Relaxed structures: P21/c MoO2(10-1) on I4/mcm Mo5Si3(101)

2 cells of MoO2(10-1) on 1 of Mo5Si3(101), with [111] along [1-1-1]; the film is strained by −1.0% and −3.0% in the plane and +2.2% along its normal. The learned potential PET-MAD placed the film on the substrate, for up to three pairs of terminations. DFT then relaxed up to 6 Å on each side of the interface, with the rest of the substrate held and the rest of the film rigid, and the same atoms of each slab alone.

The interface (50 Mo, 40 O and 18 Si atoms), relaxed in r2SCAN+rVV10:
108
Lattice="7.2378 0 0 0.8266 7.1904 0 0 0 38.4" pbc="T T F"
Si 0.787 2.928 6.732
Si 4.502 4.052 6.863
Mo 0.52 0.455 6.968
Mo 6.793 5.144 7.033
Si 5.087 0.335 7.255
Mo 3.052 1.905 7.261
Mo 2.185 4.788 7.777
Mo 6.024 2.475 8.305
Si 3.071 6.999 8.71
Mo 5.095 5.503 9.008
Si 3.754 3.337 9.13
Mo 7.739 6.963 9.09
Mo 1.381 2.209 9.276
Si 7.333 4.35 9.46
Mo 4.235 0.894 9.85
Mo 2.342 4.992 10.512
Si 6.492 1.523 10.939
Mo 5.24 3.68 11.168
Si 2.902 2.582 11.297
Mo 6.922 6.175 11.288
Mo 1.53 0.371 11.38
Si 4.367 6.053 11.639
Mo 0.552 3.382 12.034
Mo 4.408 1.04 12.703
Si 1.419 5.56 13.098
Mo 3.423 4.043 13.345
Mo 6.964 0.772 13.541
Si 2.067 1.843 13.459
Mo 6.099 5.438 13.459
Si 5.678 2.916 13.83
Mo 3.427 6.624 14.151
Mo 0.71 3.521 14.885
Si 4.864 0.043 15.294
Mo 3.583 2.224 15.533
Si 1.245 1.119 15.683
Mo 5.228 4.731 15.658
Mo 0.743 6.124 15.669
Si 2.686 4.579 16.007
Mo 6.158 1.917 16.333
Mo 3.565 6.774 16.965
Si 7.041 4.077 17.25
Mo 1.79 2.556 17.917
Mo 4.319 4.079 17.914
Mo 6.282 6.422 17.935
Si 0.517 0.426 18.083
Si 4.104 1.354 18.134
Mo 1.696 5.23 18.419
Mo 6.249 2.296 19.138
O 3.021 1.699 19.51
O 7.037 5.351 19.584
O 1.765 7.005 19.734
O 4.885 3.606 19.822
Mo 2.888 3.583 20.289
Mo 1.198 1.79 20.473
Mo 5.149 5.524 20.469
Mo 6.969 7.162 20.454
O 6.499 1.835 21.253
O 3.341 5.346 21.342
O 1.277 3.562 21.418
O 4.461 0.065 21.455
O 3.817 2.781 21.986
O 5.99 4.513 21.978
O 7.894 6.356 21.961
O 1.963 0.827 22.058
Mo 5.56 2.696 22.879
Mo 2.403 6.218 22.873
Mo 3.747 1.105 22.996
Mo 0.541 4.66 22.964
O 7.37 2.871 23.873
O 4.167 6.465 23.886
O 5.462 1.047 24.011
O 2.245 4.609 24.023
O 0.825 0.103 24.336
O 4.851 3.716 24.33
O 6.843 5.614 24.434
O 2.816 2.022 24.469
Mo 0.972 1.821 25.324
Mo 5.004 5.416 25.324
Mo 6.444 0.152 25.46
Mo 3.239 3.748 25.46
O 1.435 3.508 26.413
O 5.468 7.103 26.413
O 6.647 1.8 26.546
O 3.441 5.396 26.546
O 1.981 0.895 26.751
O 6.013 4.491 26.751
O 4.095 2.66 26.892
O 0.889 6.255 26.892
Mo 3.667 0.888 27.789
Mo 7.699 4.483 27.789
Mo 5.844 2.9 27.893
Mo 2.639 6.495 27.893
O 5.411 1.121 28.922
O 2.206 4.716 28.922
O 7.51 2.913 29.024
O 4.304 6.509 29.024
O 2.915 1.944 29.342
O 6.947 5.539 29.342
O 0.873 0.202 29.451
O 4.905 3.797 29.451
Mo 6.272 0.11 30.238
Mo 3.067 3.706 30.238
Mo 1.201 1.985 30.334
Mo 5.234 5.58 30.334
O 7.05 1.353 31.48
O 3.845 4.949 31.48
O 2.114 2.926 31.7
O 6.146 6.521 31.7

The strained slab of P21/c MoO2(10-1) alone (20 Mo and 40 O atoms), relaxed in r2SCAN+rVV10:
60
Lattice="7.2378 0 0 0.8266 7.1904 0 0 0 25.92" pbc="T T F"
O 0.305 0.738 6.782
O 2.273 2.48 6.777
O 4.338 4.334 6.782
O 6.305 6.075 6.777
Mo 6.27 0.078 8.052
Mo 3.064 3.673 8.052
Mo 1.082 1.85 8.156
Mo 5.114 5.445 8.156
O 4.449 0.112 8.835
O 6.44 1.912 8.773
O 1.243 3.707 8.835
O 3.235 5.507 8.773
O 3.879 2.754 9.416
O 7.912 6.349 9.416
O 1.963 0.872 9.487
O 5.995 4.467 9.487
Mo 3.776 1.079 10.539
Mo 5.593 2.656 10.468
Mo 0.571 4.674 10.539
Mo 2.388 6.251 10.468
O 7.4 2.866 11.404
O 4.194 6.461 11.404
O 5.469 1.016 11.556
O 2.263 4.612 11.556
O 0.834 0.117 11.865
O 4.866 3.713 11.865
O 2.829 2.021 11.972
O 6.861 5.616 11.972
Mo 0.994 1.811 12.89
Mo 5.026 5.407 12.89
Mo 6.466 0.143 13.026
Mo 3.261 3.738 13.026
O 1.458 3.498 13.979
O 5.49 7.093 13.979
O 6.669 1.791 14.112
O 3.463 5.386 14.112
O 2.003 0.886 14.317
O 6.036 4.481 14.317
O 4.117 2.65 14.458
O 0.912 6.246 14.458
Mo 3.689 0.878 15.355
Mo 7.721 4.474 15.355
Mo 5.867 2.89 15.459
Mo 2.661 6.486 15.459
O 5.433 1.111 16.488
O 2.228 4.706 16.488
O 7.532 2.904 16.59
O 4.326 6.499 16.59
O 2.937 1.934 16.908
O 6.969 5.53 16.908
O 0.895 0.192 17.017
O 4.928 3.787 17.017
Mo 6.294 0.101 17.804
Mo 3.089 3.696 17.804
Mo 1.224 1.975 17.9
Mo 5.256 5.571 17.9
O 7.073 1.344 19.046
O 3.867 4.939 19.046
O 2.136 2.917 19.266
O 6.168 6.512 19.266

The interface (50 Mo, 40 O and 18 Si atoms), relaxed in r2SCAN+rVV10:
108
Lattice="7.2378 0 0 0.8266 7.1904 0 0 0 38.4" pbc="T T F"
Mo 3.924 6.407 6.685
Si 0.824 2.881 6.891
Si 4.524 3.94 6.915
Mo 0.645 0.376 7.047
Mo 6.766 5.128 7.139
Si 5.258 0.384 7.275
Mo 3.126 1.823 7.427
Mo 2.204 4.797 7.851
Mo 6.033 2.496 8.452
Si 3.06 7.007 9.006
Mo 5.086 5.521 9.128
Mo 7.744 6.927 9.21
Si 3.746 3.345 9.283
Mo 1.382 2.195 9.434
Si 7.331 4.357 9.619
Mo 4.254 0.913 10.039
Mo 2.345 4.998 10.668
Si 6.513 1.524 11.071
Mo 5.246 3.683 11.32
Mo 6.924 6.182 11.435
Mo 1.537 0.379 11.547
Si 2.905 2.59 11.456
Si 4.367 6.053 11.794
Mo 0.552 3.382 12.189
Mo 4.408 1.04 12.858
Si 1.419 5.56 13.253
Mo 3.423 4.065 13.496
Si 2.062 1.841 13.615
Mo 6.101 5.44 13.631
Mo 6.944 0.779 13.701
Si 5.686 2.922 13.983
Mo 3.431 6.614 14.333
Mo 0.738 3.536 15.044
Si 4.862 0.032 15.473
Mo 3.609 2.222 15.613
Si 1.248 1.089 15.806
Mo 5.245 4.705 15.823
Mo 0.769 6.089 15.867
Si 2.74 4.548 16.217
Mo 6.209 1.919 16.49
Mo 3.498 6.826 17.222
Si 7.062 4.072 17.516
Mo 1.87 2.526 17.875
Mo 6.167 6.347 18.004
Si 4.199 1.48 18.117
Mo 4.463 3.982 18.157
Si 0.281 0.569 18.258
Mo 1.843 5.299 18.55
O 1.539 3.33 19.711
O 3.585 4.931 19.736
O 6.973 1.218 19.795
O 5.617 6.905 19.858
Mo 3.415 2.976 20.451
Mo 5.551 4.988 20.529
Mo 7.458 6.518 20.476
Mo 1.584 1.425 20.58
O 5.228 3.143 21.442
O 7.292 4.874 21.52
O 2.065 6.784 21.468
O 3.326 1.317 21.553
O 2.735 3.98 22.007
O 5.997 0.36 22.093
O 0.684 2.308 22.071
O 4.666 5.881 22.082
Mo 6.029 2.13 22.904
Mo 2.826 5.727 22.911
Mo 4.274 0.463 23.041
Mo 1.065 4.049 23.052
O 2.445 0.252 23.966
O 6.478 3.846 23.963
O 4.428 2.164 24.087
O 1.216 5.749 24.093
O 7.014 1.266 24.398
O 3.808 4.853 24.387
O 1.9 3.018 24.506
O 5.926 6.613 24.521
Mo 1.485 1.217 25.384
Mo 5.517 4.812 25.384
Mo 3.657 3.249 25.52
Mo 7.69 6.844 25.52
O 3.213 1.485 26.473
O 7.245 5.08 26.473
O 5.318 3.262 26.606
O 2.112 6.857 26.606
O 0.68 2.326 26.811
O 4.713 5.921 26.811
O 5.88 0.629 26.952
O 2.675 4.224 26.952
Mo 4.071 0.405 27.849
Mo 0.866 4.001 27.849
Mo 6.319 2.339 27.954
Mo 3.113 5.934 27.954
O 4.501 2.112 28.982
O 1.296 5.707 28.982
O 2.49 0.397 29.084
O 6.522 3.992 29.084
O 1.829 3.133 29.402
O 5.861 6.728 29.402
O 7.102 1.304 29.511
O 3.897 4.899 29.511
Mo 3.596 3.083 30.298
Mo 7.628 6.678 30.298
Mo 1.674 1.426 30.395
Mo 5.706 5.021 30.395
O 0.888 0.119 31.54
O 4.92 3.714 31.54
O 2.713 2.225 31.76
O 6.745 5.82 31.76

The interface (50 Mo, 40 O and 18 Si atoms), relaxed in r2SCAN+rVV10:
108
Lattice="7.2378 0 0 0.8266 7.1904 0 0 0 38.4" pbc="T T F"
Mo 5.937 2.335 6.587
Mo 3.893 6.493 7.113
Si 1.044 2.914 7.207
Si 4.407 4.053 7.414
Mo 0.631 0.463 7.531
Mo 6.782 4.979 7.609
Si 5.298 0.2 7.759
Mo 3.266 1.764 7.858
Mo 2.178 4.838 8.387
Mo 6.07 2.445 9.024
Si 3.087 7.01 9.485
Mo 5.104 5.493 9.625
Mo 7.76 6.93 9.717
Si 3.736 3.326 9.767
Mo 1.385 2.185 9.903
Si 7.346 4.36 10.14
Mo 4.258 0.912 10.549
Mo 2.355 4.995 11.188
Si 6.511 1.505 11.606
Mo 5.234 3.676 11.824
Si 2.893 2.58 11.938
Mo 6.925 6.175 11.938
Mo 1.537 0.379 12.051
Si 4.367 6.053 12.299
Mo 0.552 3.382 12.693
Mo 4.408 1.04 13.363
Si 1.422 5.568 13.741
Mo 3.423 4.061 14.004
Si 2.051 1.85 14.118
Mo 6.121 5.426 14.135
Mo 6.959 0.754 14.231
Si 5.721 2.896 14.489
Mo 3.434 6.619 14.798
Mo 0.758 3.568 15.599
Si 4.847 0.046 15.946
Mo 3.592 2.203 16.099
Si 1.237 1.074 16.314
Mo 5.276 4.66 16.312
Mo 0.738 6.124 16.414
Si 2.78 4.628 16.644
Mo 6.227 1.904 17.062
Mo 3.474 6.816 17.774
Si 7.097 4.076 18.109
Mo 1.921 2.6 18.206
Mo 6.056 6.352 18.374
Si 4.234 1.52 18.547
Mo 4.384 4.015 18.621
Si 0.442 0.322 18.802
O 0.948 1.7 19.834
O 2.725 3.824 19.829
O 7.219 7.181 19.923
O 5.091 5.363 19.977
Mo 6.23 2.113 20.413
Mo 3.073 5.759 20.493
Mo 0.861 3.676 20.646
Mo 4.142 0.078 20.726
O 1.243 5.503 21.428
O 2.341 0.227 21.537
O 4.45 1.934 21.539
O 6.36 3.76 21.584
O 6.927 1.173 22.082
O 1.779 2.813 22.149
O 3.765 4.725 22.058
O 5.846 6.416 22.229
Mo 3.658 2.976 22.974
Mo 7.704 6.593 22.982
Mo 1.381 1.06 23.093
Mo 5.442 4.618 23.098
O 3.221 1.247 24.009
O 7.275 4.844 23.999
O 5.268 2.939 24.148
O 2.084 6.535 24.129
O 2.686 3.845 24.438
O 5.916 0.248 24.459
O 0.565 2.085 24.571
O 4.607 5.676 24.571
Mo 4.189 0.291 25.442
Mo 0.984 3.886 25.442
Mo 6.048 1.854 25.577
Mo 2.843 5.449 25.577
O 2.461 0.023 26.53
O 6.493 3.618 26.53
O 4.388 1.841 26.663
O 1.183 5.436 26.663
O 1.788 2.777 26.868
O 5.82 6.373 26.868
O 7.031 0.879 27.009
O 3.826 4.474 27.009
Mo 1.603 1.102 27.907
Mo 5.635 4.697 27.907
Mo 3.387 2.764 28.011
Mo 7.419 6.359 28.011
O 5.204 2.991 29.039
O 1.999 6.586 29.039
O 3.184 1.111 29.142
O 7.216 4.706 29.142
O 0.639 1.97 29.46
O 4.672 5.565 29.46
O 5.809 0.204 29.568
O 2.603 3.799 29.568
Mo 6.11 2.02 30.355
Mo 2.904 5.615 30.355
Mo 4 0.082 30.452
Mo 0.794 3.677 30.452
O 4.786 1.389 31.597
O 1.58 4.984 31.597
O 6.993 2.878 31.817
O 3.787 6.473 31.817

The slab of I4/mcm Mo5Si3(101) alone (30 Mo and 18 Si atoms), relaxed in r2SCAN+rVV10:
48
Lattice="7.2378 0 0 0.8266 7.1904 0 0 0 25.6" pbc="T T F"
Mo 5.937 2.335 6.761
Mo 3.893 6.493 7.288
Si 1.044 2.914 7.381
Si 4.407 4.053 7.588
Mo 0.631 0.463 7.706
Mo 6.782 4.979 7.783
Si 5.298 0.2 7.933
Mo 3.266 1.764 8.033
Mo 2.178 4.838 8.561
Mo 6.07 2.445 9.198
Si 3.087 7.01 9.659
Mo 5.104 5.493 9.799
Si 3.736 3.326 9.941
Mo 7.76 6.93 9.892
Mo 1.385 2.185 10.078
Si 7.346 4.36 10.315
Mo 4.258 0.912 10.724
Mo 2.355 4.995 11.362
Si 6.511 1.505 11.781
Mo 5.234 3.676 11.998
Si 2.893 2.58 12.112
Mo 6.925 6.175 12.112
Mo 1.537 0.379 12.226
Si 4.367 6.053 12.473
Mo 0.552 3.382 12.868
Mo 4.408 1.04 13.537
Si 1.433 5.568 13.92
Mo 3.44 4.051 14.21
Si 2.067 1.855 14.288
Mo 6.112 5.431 14.295
Mo 6.947 0.784 14.39
Si 5.714 2.916 14.666
Mo 3.455 6.629 15.002
Mo 0.763 3.546 15.775
Si 4.879 0.064 16.079
Mo 3.585 2.21 16.319
Si 1.205 1.061 16.452
Mo 0.735 6.086 16.541
Mo 5.309 4.662 16.556
Si 2.748 4.63 16.915
Mo 6.188 1.93 17.232
Mo 3.628 6.867 17.803
Mo 1.93 2.492 18.311
Si 7.149 4.073 18.348
Mo 6.167 6.45 18.532
Mo 4.393 3.972 18.65
Si 0.451 0.298 18.705
Si 4.206 1.475 18.914
